Relaxed structures: Pca21 ZrO2(100) on P4/nmm BaHBr(001)

4 cells of ZrO2(100) on 5 of BaHBr(001), with [001] along [120]; the film is strained by −0.3% and −0.7% in the plane and +0.5% along its normal. The learned potential PET-MAD placed the film on the substrate, for up to three pairs of terminations. DFT then relaxed up to 6 Å on each side of the interface, with the rest of the substrate held and the rest of the film rigid, and the same atoms of each slab alone.

The interface (30 Ba, 30 Br, 30 H, 112 O and 56 Zr atoms), relaxed in r2SCAN+rVV10:
258
Lattice="4.5178 9.0355 0 -9.0355 4.5178 0 0 0 53.76" pbc="T T F"
Br -6.778 4.52 6.997
Br -2.26 4.52 6.997
Br 2.258 4.52 6.997
Br -2.26 9.038 6.997
Br 2.258 9.038 6.997
Ba -4.517 2.261 8.17
Ba 0 2.261 8.17
Ba -4.517 6.779 8.17
Ba 0 6.779 8.17
Ba -4.517 11.296 8.17
H 0 0 9.581
H -2.264 2.257 9.582
H -4.518 4.518 9.581
H 0 4.518 9.581
H -6.782 6.775 9.582
H -2.264 6.775 9.582
H 2.254 6.775 9.582
H -4.518 9.035 9.581
H 0 9.035 9.581
H -2.264 11.293 9.582
Ba -6.781 4.521 10.999
Ba -2.264 4.521 10.999
Ba 2.254 4.521 10.999
Ba -2.264 9.038 10.999
Ba 2.254 9.038 10.999
Br -4.518 2.259 12.085
Br 0 2.259 12.085
Br -4.518 6.777 12.085
Br 0 6.777 12.085
Br -4.518 11.294 12.085
Br -6.777 4.518 14.376
Br -2.259 4.518 14.376
Br 2.259 4.518 14.376
Br -2.259 9.036 14.376
Br 2.259 9.036 14.376
Ba -4.518 2.259 15.472
Ba 0 2.259 15.472
Ba -4.518 6.777 15.472
Ba 0 6.777 15.472
Ba -4.518 11.294 15.472
H 0 0 16.899
H -2.259 2.259 16.899
H -4.518 4.518 16.899
H 0 4.518 16.899
H -6.777 6.777 16.899
H -2.259 6.777 16.899
H 2.259 6.777 16.899
H -4.518 9.036 16.899
H 0 9.036 16.899
H -2.259 11.294 16.899
Ba -6.777 4.518 18.327
Ba -2.259 4.518 18.327
Ba 2.259 4.518 18.327
Ba -2.259 9.036 18.327
Ba 2.259 9.036 18.327
Br -4.518 2.259 19.424
Br 0 2.259 19.424
Br -4.518 6.777 19.424
Br 0 6.777 19.424
Br -4.518 11.294 19.424
Br -6.777 4.518 21.714
Br -2.259 4.518 21.714
Br 2.259 4.518 21.714
Br -2.259 9.036 21.714
Br 2.259 9.036 21.714
Ba -0.04 2.281 22.776
Ba -0.004 6.777 22.772
Ba -0.001 11.268 22.755
Ba -4.521 6.764 22.856
Ba -4.493 11.31 22.86
H 0.007 0.107 24.215
H -0.027 4.524 24.24
H -6.904 6.779 24.221
H -2.18 6.778 24.235
H 2.205 6.765 24.199
H -4.5 9.049 24.176
H -2.327 2.251 24.255
H -4.563 4.379 24.252
H 0.001 9.03 24.278
H -2.119 11.282 24.284
Ba 2.258 4.531 25.588
Ba -2.336 4.492 25.682
Ba -6.823 4.554 25.655
Ba -2.212 8.998 25.715
Ba 2.28 9.023 25.68
Br -4.563 6.756 26.269
Br -4.46 11.354 26.341
Br 0.09 6.696 26.677
Br -0.292 2.35 26.829
Br 0.114 11.057 27.057
O -2.895 4.147 28.688
O -7.395 5.878 28.82
O -1.267 8.337 28.751
O 2.282 9.256 28.819
O -5.737 10.459 28.828
O -2.352 11.564 28.9
O 0.198 4.682 29.013
O -4.327 7.232 29.088
Zr -2.691 2.234 29.453
Zr -0.438 6.568 29.48
Zr 0.781 2.98 29.846
Zr -7.169 4.239 29.885
Zr -3.71 5.548 29.931
Zr 2.894 7.679 29.878
Zr -4.988 8.958 29.866
Zr -1.522 9.983 29.854
O -0.953 2.122 30.419
O -5.332 4.545 30.566
O 1.165 6.835 30.557
O 0.283 10.7 30.625
O -3.238 9.294 30.746
O -1.888 6.112 30.84
O -4.372 12.734 30.846
O -6.535 8.171 30.913
O -3.043 3.797 31.306
O -7.679 5.925 31.404
O -0.912 8.497 31.387
O -5.513 10.521 31.412
O -2.084 11.464 31.634
O 0.186 4.278 31.719
O 2.394 8.929 31.67
O -4.282 6.734 31.753
Zr -0.409 0.912 32.308
Zr -4.795 3.251 32.277
Zr 1.819 5.401 32.336
Zr -2.57 7.776 32.336
Zr -1.595 4.393 32.616
Zr -6.126 6.622 32.629
Zr 0.645 8.872 32.62
Zr -3.875 11.122 32.579
O -1.522 2.34 33.175
O -5.962 4.627 33.214
O 0.703 6.849 33.181
O -3.745 9.146 33.245
O -2.259 6.147 33.636
O -0.002 10.652 33.574
O -4.527 12.887 33.609
O -6.789 8.376 33.654
O -3.384 3.875 33.934
O -7.924 6.119 33.954
O -1.141 8.389 33.962
O -5.684 10.641 33.956
O -0.422 4.573 34.424
O -4.94 6.832 34.424
O 1.837 9.091 34.424
O -2.681 11.35 34.424
Zr -2.744 2.143 34.96
Zr -7.262 4.402 34.96
Zr -0.485 6.661 34.96
Zr -5.003 8.92 34.96
Zr 0.801 3.194 35.287
Zr -3.717 5.453 35.287
Zr 3.06 7.712 35.287
Zr -1.458 9.971 35.287
O -0.906 1.992 35.823
O -5.424 4.251 35.823
O 1.353 6.51 35.823
O -3.165 8.769 35.823
O -1.929 5.96 36.354
O -6.446 8.219 36.354
O 0.33 10.478 36.354
O -4.187 12.737 36.354
O -3.057 3.701 36.543
O -7.575 5.96 36.543
O -0.798 8.219 36.543
O -5.316 10.478 36.543
O 0.224 4.251 37.073
O -4.294 6.51 37.073
O 2.483 8.769 37.073
O -2.035 11.028 37.073
Zr -0.329 0.936 37.608
Zr -4.847 3.195 37.608
Zr 1.93 5.454 37.608
Zr -2.588 7.712 37.608
Zr -1.613 4.402 37.936
Zr -6.131 6.661 37.936
Zr 0.646 8.92 37.936
Zr -3.872 11.179 37.936
O -1.552 2.315 38.472
O -6.069 4.574 38.472
O 0.707 6.833 38.472
O -3.811 9.092 38.472
O -2.278 6.14 39.002
O -6.795 8.399 39.002
O -0.019 10.658 39.002
O -4.536 12.917 39.002
O -3.408 3.883 39.191
O -7.925 6.141 39.191
O -1.149 8.4 39.191
O -5.667 10.659 39.191
O -0.422 4.573 39.721
O -4.94 6.832 39.721
O 1.837 9.091 39.721
O -2.681 11.35 39.721
Zr -2.744 2.143 40.257
Zr -7.262 4.402 40.257
Zr -0.485 6.661 40.257
Zr -5.003 8.92 40.257
Zr 0.801 3.194 40.584
Zr -3.717 5.453 40.584
Zr 3.06 7.712 40.584
Zr -1.458 9.971 40.584
O -0.906 1.992 41.12
O -5.424 4.251 41.12
O 1.353 6.51 41.12
O -3.165 8.769 41.12
O -1.94 5.956 41.596
O -6.458 8.215 41.596
O 0.319 10.474 41.596
O -4.199 12.733 41.596
O -3.076 3.702 41.912
O -7.593 5.961 41.912
O -0.817 8.22 41.912
O -5.334 10.479 41.912
O 0.221 4.314 42.337
O -4.296 6.573 42.337
O 2.48 8.832 42.337
O -2.037 11.091 42.337
Zr -0.35 0.915 42.931
Zr -4.868 3.174 42.931
Zr 1.909 5.433 42.931
Zr -2.609 7.691 42.931
Zr -1.589 4.379 43.222
Zr -6.107 6.638 43.222
Zr 0.67 8.897 43.222
Zr -3.848 11.156 43.222
O -1.382 2.392 43.842
O -5.899 4.651 43.842
O 0.877 6.91 43.842
O -3.641 9.169 43.842
O -2.217 6.088 44.177
O -6.735 8.347 44.177
O 0.042 10.606 44.177
O -4.476 12.865 44.177
O -3.331 3.829 44.704
O -7.849 6.088 44.704
O -1.072 8.347 44.704
O -5.59 10.606 44.704
O -0.192 4.708 44.967
O -4.71 6.967 44.967
O 2.067 9.226 44.967
O -2.451 11.485 44.967
Zr -2.727 2.064 45.667
Zr -7.245 4.323 45.667
Zr -0.468 6.582 45.667
Zr -4.986 8.841 45.667
Zr 0.763 3.209 45.829
Zr -3.754 5.468 45.829
Zr 3.022 7.727 45.829
Zr -1.495 9.986 45.829
O -1.015 2.524 46.601
O -5.532 4.783 46.601
O 1.244 7.042 46.601
O -3.273 9.301 46.601
O -2.119 6.076 46.784
O -6.637 8.335 46.784
O 0.14 10.594 46.784
O -4.378 12.853 46.784

The strained slab of Pca21 ZrO2(100) alone (112 O and 56 Zr atoms), relaxed in r2SCAN+rVV10:
168
Lattice="4.5178 9.0355 0 -9.0355 4.5178 0 0 0 32" pbc="T T F"
O -3.229 3.774 6.992
O -7.747 6.045 6.992
O -0.971 8.304 6.992
O -5.489 10.55 6.992
O 0.032 4.789 7.183
O -4.48 7.039 7.181
O 2.296 9.298 7.181
O -2.228 11.565 7.182
Zr -2.732 2.101 7.936
Zr -7.252 4.372 7.937
Zr -0.475 6.631 7.937
Zr -4.991 8.877 7.936
Zr 0.7 3.145 8.102
Zr -3.813 5.394 8.101
Zr 2.964 7.653 8.101
Zr -1.559 9.922 8.102
O -0.966 2.244 8.805
O -5.483 4.503 8.804
O 1.293 6.762 8.805
O -3.225 9.021 8.805
O -2.042 5.987 9.06
O -6.561 8.246 9.061
O 0.215 10.505 9.06
O -4.301 12.764 9.06
O -3.165 3.714 9.596
O -7.683 5.972 9.595
O -0.906 8.232 9.595
O -5.425 10.492 9.596
O 0.156 4.412 9.936
O -4.362 6.673 9.934
O 2.414 8.933 9.933
O -2.103 11.189 9.936
Zr -0.389 0.924 10.548
Zr -4.907 3.183 10.549
Zr 1.87 5.442 10.549
Zr -2.648 7.701 10.548
Zr -1.644 4.353 10.841
Zr -6.162 6.612 10.841
Zr 0.615 8.87 10.841
Zr -3.903 11.129 10.841
O -1.532 2.333 11.432
O -6.049 4.592 11.432
O 0.727 6.851 11.432
O -3.791 9.109 11.432
O -2.294 6.106 11.857
O -6.812 8.365 11.857
O -0.035 10.623 11.857
O -4.553 12.883 11.857
O -3.438 3.849 12.175
O -7.956 6.108 12.175
O -1.179 8.367 12.175
O -5.697 10.626 12.175
O -0.451 4.554 12.653
O -4.968 6.813 12.653
O 1.808 9.072 12.653
O -2.71 11.331 12.653
Zr -2.773 2.124 13.189
Zr -7.29 4.383 13.189
Zr -0.514 6.642 13.189
Zr -5.032 8.901 13.189
Zr 0.772 3.175 13.516
Zr -3.745 5.434 13.516
Zr 3.031 7.693 13.516
Zr -1.487 9.951 13.516
O -0.935 1.973 14.052
O -5.453 4.232 14.052
O 1.324 6.491 14.052
O -3.194 8.749 14.052
O -1.957 5.941 14.583
O -6.475 8.2 14.583
O 0.301 10.459 14.583
O -4.216 12.718 14.583
O -3.086 3.682 14.772
O -7.604 5.941 14.772
O -0.827 8.2 14.772
O -5.345 10.459 14.772
O 0.195 4.231 15.302
O -4.323 6.49 15.302
O 2.454 8.749 15.302
O -2.064 11.008 15.302
Zr -0.358 0.917 15.837
Zr -4.876 3.175 15.837
Zr 1.901 5.434 15.837
Zr -2.617 7.693 15.837
Zr -1.642 4.383 16.165
Zr -6.16 6.642 16.165
Zr 0.617 8.901 16.165
Zr -3.901 11.16 16.165
O -1.581 2.296 16.701
O -6.098 4.555 16.701
O 0.678 6.814 16.701
O -3.839 9.073 16.701
O -2.306 6.121 17.232
O -6.824 8.38 17.232
O -0.047 10.639 17.232
O -4.565 12.898 17.232
O -3.436 3.863 17.42
O -7.954 6.122 17.42
O -1.178 8.381 17.42
O -5.695 10.64 17.42
O -0.451 4.554 17.95
O -4.968 6.813 17.95
O 1.808 9.072 17.95
O -2.71 11.331 17.95
Zr -2.773 2.124 18.486
Zr -7.29 4.383 18.486
Zr -0.514 6.642 18.486
Zr -5.032 8.901 18.486
Zr 0.772 3.175 18.813
Zr -3.745 5.434 18.813
Zr 3.031 7.693 18.813
Zr -1.487 9.951 18.813
O -0.935 1.973 19.349
O -5.453 4.232 19.349
O 1.324 6.491 19.349
O -3.194 8.749 19.349
O -1.969 5.937 19.826
O -6.487 8.196 19.826
O 0.29 10.455 19.826
O -4.228 12.714 19.826
O -3.104 3.683 20.141
O -7.622 5.942 20.141
O -0.846 8.201 20.141
O -5.363 10.46 20.141
O 0.193 4.295 20.567
O -4.325 6.554 20.567
O 2.451 8.813 20.567
O -2.066 11.072 20.567
Zr -0.379 0.896 21.16
Zr -4.896 3.154 21.16
Zr 1.88 5.413 21.16
Zr -2.638 7.672 21.16
Zr -1.618 4.36 21.451
Zr -6.136 6.619 21.451
Zr 0.641 8.878 21.451
Zr -3.877 11.137 21.451
O -1.411 2.373 22.071
O -5.928 4.631 22.071
O 0.848 6.89 22.071
O -3.669 9.149 22.071
O -2.246 6.069 22.406
O -6.763 8.328 22.406
O 0.013 10.586 22.406
O -4.505 12.845 22.406
O -3.36 3.81 22.934
O -7.877 6.069 22.934
O -1.101 8.328 22.934
O -5.619 10.587 22.934
O -0.221 4.689 23.196
O -4.738 6.948 23.196
O 2.038 9.207 23.196
O -2.479 11.466 23.196
Zr -2.756 2.045 23.896
Zr -7.274 4.304 23.896
Zr -0.497 6.562 23.896
Zr -5.015 8.821 23.896
Zr 0.735 3.19 24.058
Zr -3.783 5.449 24.058
Zr 2.993 7.708 24.058
Zr -1.524 9.967 24.058
O -1.043 2.505 24.83
O -5.561 4.764 24.83
O 1.216 7.023 24.83
O -3.302 9.282 24.83
O -2.148 6.057 25.013
O -6.666 8.316 25.013
O 0.111 10.575 25.013
O -4.407 12.834 25.013
